Relaxed structures from a DFT study of NH3 adsorbed on Si-terminated tetragonal MoSi2(112)

They can include metastable forms and reference structures, such as a clean host or a free molecule. Learned potentials proposed many of the starting structures, and made any amorphous part.

A slab (H3Mo24NSi60), relaxed in rev-vdW-DF2 with the first 48 atoms held:
88
Lattice="12.8556 0 0 -3.222 9.6417 0 0 0 25" pbc="T T F"
Si 3.178 3.18 6
Si 9.606 3.18 6
Si -0.039 6.394 6
Si 6.389 6.394 6
Si 3.172 9.608 6
Si 9.6 9.608 6
Si 5.609 2.397 6.673
Si 12.036 2.397 6.673
Si 2.392 5.611 6.673
Si 8.82 5.611 6.673
Si -0.825 8.825 6.673
Si 5.603 8.825 6.673
Mo 1.581 1.583 7.321
Mo 8.009 1.583 7.321
Mo 4.793 4.797 7.321
Mo 11.22 4.797 7.321
Mo 1.576 8.011 7.321
Mo 8.004 8.011 7.321
Si 3.982 0.769 7.968
Si 10.41 0.769 7.968
Si 0.765 3.983 7.968
Si 7.193 3.983 7.968
Si 3.977 7.197 7.968
Si 10.404 7.197 7.968
Si 3.196 3.199 8.641
Si 9.624 3.199 8.641
Si -0.02 6.413 8.641
Si 6.407 6.413 8.641
Si 3.191 9.627 8.641
Si 9.619 9.627 8.641
Mo 5.597 2.385 9.289
Mo 12.024 2.385 9.289
Mo 2.38 5.599 9.289
Mo 8.808 5.599 9.289
Mo -0.836 8.813 9.289
Mo 5.591 8.813 9.289
Si 1.57 1.571 9.937
Si 7.997 1.571 9.937
Si 4.781 4.785 9.937
Si 11.209 4.785 9.937
Si 1.564 7.999 9.937
Si 7.992 7.999 9.937
Si 4 0.787 10.609
Si 10.428 0.787 10.609
Si 0.784 4.001 10.609
Si 7.212 4.001 10.609
Si 3.995 7.215 10.609
Si 10.423 7.215 10.609
Mo 3.189 3.19 11.26
Mo 9.614 3.19 11.262
Mo -0.03 6.402 11.262
Mo 6.403 6.407 11.277
Mo 3.185 9.618 11.268
Mo 9.613 9.613 11.258
Si 12.043 2.405 11.846
Si 2.385 5.614 11.85
Si 5.6 8.84 11.818
Si 5.608 2.402 11.855
Si 8.821 5.611 11.854
Si -0.826 8.83 11.852
Si 1.589 1.568 12.737
Si 8.018 1.57 12.737
Si 4.798 4.781 12.723
Si 11.229 4.781 12.729
Si 1.581 7.997 12.732
Si 8.026 8.006 12.71
Mo 4.026 0.809 13.168
Mo 10.452 0.8 13.165
Mo 0.807 4.021 13.177
Mo 7.236 4.021 13.178
Mo -2.412 7.235 13.171
Mo 4.013 7.233 13.167
Si 9.647 3.139 13.861
Si 3.222 3.153 13.855
Si 0.002 6.369 13.859
Si 6.417 6.361 13.863
Si 3.218 9.577 13.86
Si 9.641 9.58 13.858
Si -0.634 2.309 14.319
Si 5.807 2.31 14.341
Si 2.614 5.521 14.325
Si 9.045 5.505 14.333
Si -0.621 8.74 14.333
Si 5.841 8.696 14.317
N 5.614 8.7 16.322
H 4.955 7.962 16.602
H 5.236 9.611 16.612
H 6.514 8.553 16.793

A slab (H3Mo24NSi60), relaxed in rev-vdW-DF2 with the first 48 atoms held:
88
Lattice="12.8556 0 0 -3.222 9.6417 0 0 0 25" pbc="T T F"
Si 3.178 3.18 6
Si 9.606 3.18 6
Si -0.039 6.394 6
Si 6.389 6.394 6
Si 3.172 9.608 6
Si 9.6 9.608 6
Si 5.609 2.397 6.673
Si 12.036 2.397 6.673
Si 2.392 5.611 6.673
Si 8.82 5.611 6.673
Si -0.825 8.825 6.673
Si 5.603 8.825 6.673
Mo 1.581 1.583 7.321
Mo 8.009 1.583 7.321
Mo 4.793 4.797 7.321
Mo 11.22 4.797 7.321
Mo 1.576 8.011 7.321
Mo 8.004 8.011 7.321
Si 3.982 0.769 7.968
Si 10.41 0.769 7.968
Si 0.765 3.983 7.968
Si 7.193 3.983 7.968
Si 3.977 7.197 7.968
Si 10.404 7.197 7.968
Si 3.196 3.199 8.641
Si 9.624 3.199 8.641
Si -0.02 6.413 8.641
Si 6.407 6.413 8.641
Si 3.191 9.627 8.641
Si 9.619 9.627 8.641
Mo 5.597 2.385 9.289
Mo 12.024 2.385 9.289
Mo 2.38 5.599 9.289
Mo 8.808 5.599 9.289
Mo -0.836 8.813 9.289
Mo 5.591 8.813 9.289
Si 1.57 1.571 9.937
Si 7.997 1.571 9.937
Si 4.781 4.785 9.937
Si 11.209 4.785 9.937
Si 1.564 7.999 9.937
Si 7.992 7.999 9.937
Si 4 0.787 10.609
Si 10.428 0.787 10.609
Si 0.784 4.001 10.609
Si 7.212 4.001 10.609
Si 3.995 7.215 10.609
Si 10.423 7.215 10.609
Mo 3.189 3.19 11.257
Mo 9.619 3.189 11.259
Mo -0.029 6.405 11.259
Mo 6.401 6.404 11.267
Mo 3.183 9.618 11.257
Mo 9.61 9.618 11.259
Si 12.042 2.402 11.847
Si -0.823 8.832 11.85
Si 5.591 8.828 11.85
Si 5.61 2.405 11.859
Si 2.4 5.614 11.857
Si 8.817 5.606 11.854
Si 8.02 1.572 12.74
Si 4.806 4.794 12.718
Si 11.224 4.795 12.742
Si 1.577 8.005 12.736
Si 8.018 8.002 12.693
Si 1.588 1.582 12.753
Mo 4.024 0.808 13.167
Mo 10.453 0.805 13.165
Mo 0.807 4.024 13.165
Mo 7.244 4.014 13.158
Mo -2.416 7.237 13.167
Mo 4.012 7.238 13.165
Si 3.222 9.584 13.847
Si 3.23 3.184 13.851
Si 9.64 3.193 13.852
Si -0.009 6.394 13.851
Si 9.628 9.608 13.851
Si 6.348 6.293 14.058
Si 5.807 2.295 14.348
Si -0.716 2.394 14.327
Si 2.497 5.592 14.348
Si 8.881 5.641 14.327
Si 5.864 8.687 14.299
Si -0.709 8.811 14.332
H 5.665 4.714 15.954
N 5.808 5.736 15.971
H 4.929 6.192 16.247
H 6.544 5.949 16.654

A slab (H3Mo24NSi60), relaxed in rev-vdW-DF2 with the first 48 atoms held:
88
Lattice="12.8556 0 0 -3.222 9.6417 0 0 0 25" pbc="T T F"
Si 3.178 3.18 6
Si 9.606 3.18 6
Si -0.039 6.394 6
Si 6.389 6.394 6
Si 3.172 9.608 6
Si 9.6 9.608 6
Si 5.609 2.397 6.673
Si 12.036 2.397 6.673
Si 2.392 5.611 6.673
Si 8.82 5.611 6.673
Si -0.825 8.825 6.673
Si 5.603 8.825 6.673
Mo 1.581 1.583 7.321
Mo 8.009 1.583 7.321
Mo 4.793 4.797 7.321
Mo 11.22 4.797 7.321
Mo 1.576 8.011 7.321
Mo 8.004 8.011 7.321
Si 3.982 0.769 7.968
Si 10.41 0.769 7.968
Si 0.765 3.983 7.968
Si 7.193 3.983 7.968
Si 3.977 7.197 7.968
Si 10.404 7.197 7.968
Si 3.196 3.199 8.641
Si 9.624 3.199 8.641
Si -0.02 6.413 8.641
Si 6.407 6.413 8.641
Si 3.191 9.627 8.641
Si 9.619 9.627 8.641
Mo 5.597 2.385 9.289
Mo 12.024 2.385 9.289
Mo 2.38 5.599 9.289
Mo 8.808 5.599 9.289
Mo -0.836 8.813 9.289
Mo 5.591 8.813 9.289
Si 1.57 1.571 9.937
Si 7.997 1.571 9.937
Si 4.781 4.785 9.937
Si 11.209 4.785 9.937
Si 1.564 7.999 9.937
Si 7.992 7.999 9.937
Si 4 0.787 10.609
Si 10.428 0.787 10.609
Si 0.784 4.001 10.609
Si 7.212 4.001 10.609
Si 3.995 7.215 10.609
Si 10.423 7.215 10.609
Mo 3.192 3.193 11.276
Mo 9.614 3.188 11.262
Mo -0.027 6.404 11.268
Mo 6.402 6.399 11.258
Mo 3.181 9.618 11.262
Mo 9.611 9.618 11.26
Si 12.029 2.4 11.85
Si 2.389 5.626 11.819
Si 5.609 8.833 11.846
Si 5.61 2.397 11.854
Si 8.818 5.616 11.852
Si -0.825 8.829 11.855
Si 1.587 1.567 12.723
Si 8.018 1.567 12.729
Si 4.815 4.792 12.709
Si 11.225 4.783 12.733
Si 1.585 7.997 12.738
Si 8.011 7.995 12.737
Mo 4.024 0.807 13.177
Mo 10.451 0.807 13.177
Mo 0.802 4.019 13.167
Mo 7.232 4.021 13.171
Mo -2.408 7.237 13.168
Mo 4.019 7.228 13.165
Si 3.205 3.145 13.862
Si 9.646 3.155 13.859
Si 0.007 6.362 13.861
Si 6.429 6.366 13.858
Si 3.213 9.565 13.861
Si 9.644 9.581 13.856
Si -0.597 2.307 14.325
Si 5.835 2.289 14.333
Si 2.633 5.479 14.317
Si 9.024 5.526 14.333
Si -0.625 8.736 14.341
Si 5.788 8.736 14.319
N 2.41 5.475 16.323
H 1.778 4.715 16.605
H 2.003 6.372 16.616
H 3.317 5.359 16.79
